Relaxed structures from a DFT study of the reaction Be (adatom) + Al (top layer) → Be (top layer) + Al (adatom) (an adatom's exchange into the top layer) on clean AlN(11-20)

They can include metastable forms and reference structures, such as a clean host or a free molecule. Learned potentials proposed many of the starting structures, and made any amorphous part.

A slab (Al40BeH16N40), relaxed in r2SCAN+rVV10 with the first 32 atoms held:
97
Lattice="10.7519 0 0 0 9.9456 0 0 0 22.5" pbc="T T F"
H 3.729 1.994 6
H 9.105 1.994 6
H 1.647 4.48 6
H 7.022 4.48 6
H 3.729 6.966 6
H 9.105 6.966 6
H 1.647 9.453 6
H 7.022 9.453 6
H 1.376 2.213 6.469
H 6.752 2.213 6.469
H 4 4.699 6.469
H 9.376 4.699 6.469
H 1.376 7.186 6.469
H 6.752 7.186 6.469
H 4 9.672 6.469
H 9.376 9.672 6.469
Al 0.896 0 7.3
Al 6.272 0 7.3
N 0.896 1.898 7.3
N 6.272 1.898 7.3
Al 4.48 2.486 7.3
Al 9.856 2.486 7.3
N 4.48 4.385 7.3
N 9.856 4.385 7.3
Al 0.896 4.973 7.3
Al 6.272 4.973 7.3
N 0.896 6.871 7.3
N 6.272 6.871 7.3
Al 4.48 7.459 7.3
Al 9.856 7.459 7.3
N 4.48 9.357 7.3
N 9.856 9.357 7.3
Al 3.562 0.023 8.847
Al 8.933 0.021 8.838
Al 1.816 2.511 8.848
Al 7.187 2.508 8.85
Al 3.56 4.995 8.85
Al 8.934 4.996 8.847
Al 1.82 7.479 8.838
Al 7.19 7.481 8.85
N 3.598 1.911 8.866
N 8.971 1.909 8.865
N 1.778 4.394 8.865
N 7.15 4.396 8.866
N 3.602 6.883 8.863
N 8.971 6.884 8.858
N 1.781 9.371 8.857
N 7.15 9.373 8.875
Al 0.894 0.028 10.382
Al 6.246 0.02 10.411
N 0.906 1.924 10.4
N 6.279 1.918 10.4
Al 4.481 2.506 10.404
Al 9.862 2.511 10.393
N 4.457 4.404 10.405
N 9.836 4.404 10.399
Al 0.884 4.981 10.401
Al 6.257 4.99 10.399
N 0.916 6.877 10.366
N 6.286 6.889 10.399
Al 4.488 7.472 10.402
Al 9.873 7.455 10.395
N 4.458 9.374 10.401
N 9.856 9.368 10.386
N 1.784 9.356 11.935
Al 8.928 9.936 11.914
Al 3.57 0.008 12.005
N 3.569 1.906 11.975
N 8.957 1.876 11.963
Al 1.784 2.48 12.026
Al 7.176 2.495 11.998
N 1.763 4.392 12.003
N 7.17 4.395 11.964
Al 3.552 4.98 12.012
Al 8.949 5.014 12.008
N 3.576 6.877 11.968
N 8.994 6.904 11.966
Al 1.786 7.464 11.971
Al 7.207 7.452 11.995
N 7.157 9.361 11.983
Be 10.065 7.531 13.089
Al 4.63 2.605 13.324
Al 10.019 2.598 13.301
Al 6.117 5.082 13.326
Al 0.679 5.186 13.312
Al 4.637 7.573 13.319
Al 0.736 9.939 13.319
Al 6.126 0.101 13.423
N 0.778 6.96 13.406
N 0.844 1.767 13.481
N 6.26 1.891 13.479
N 4.477 4.373 13.495
N 9.855 4.35 13.481
N 6.277 6.853 13.484
N 9.799 9.209 13.492
N 4.469 9.338 13.495
Al 8.469 9.241 14.721
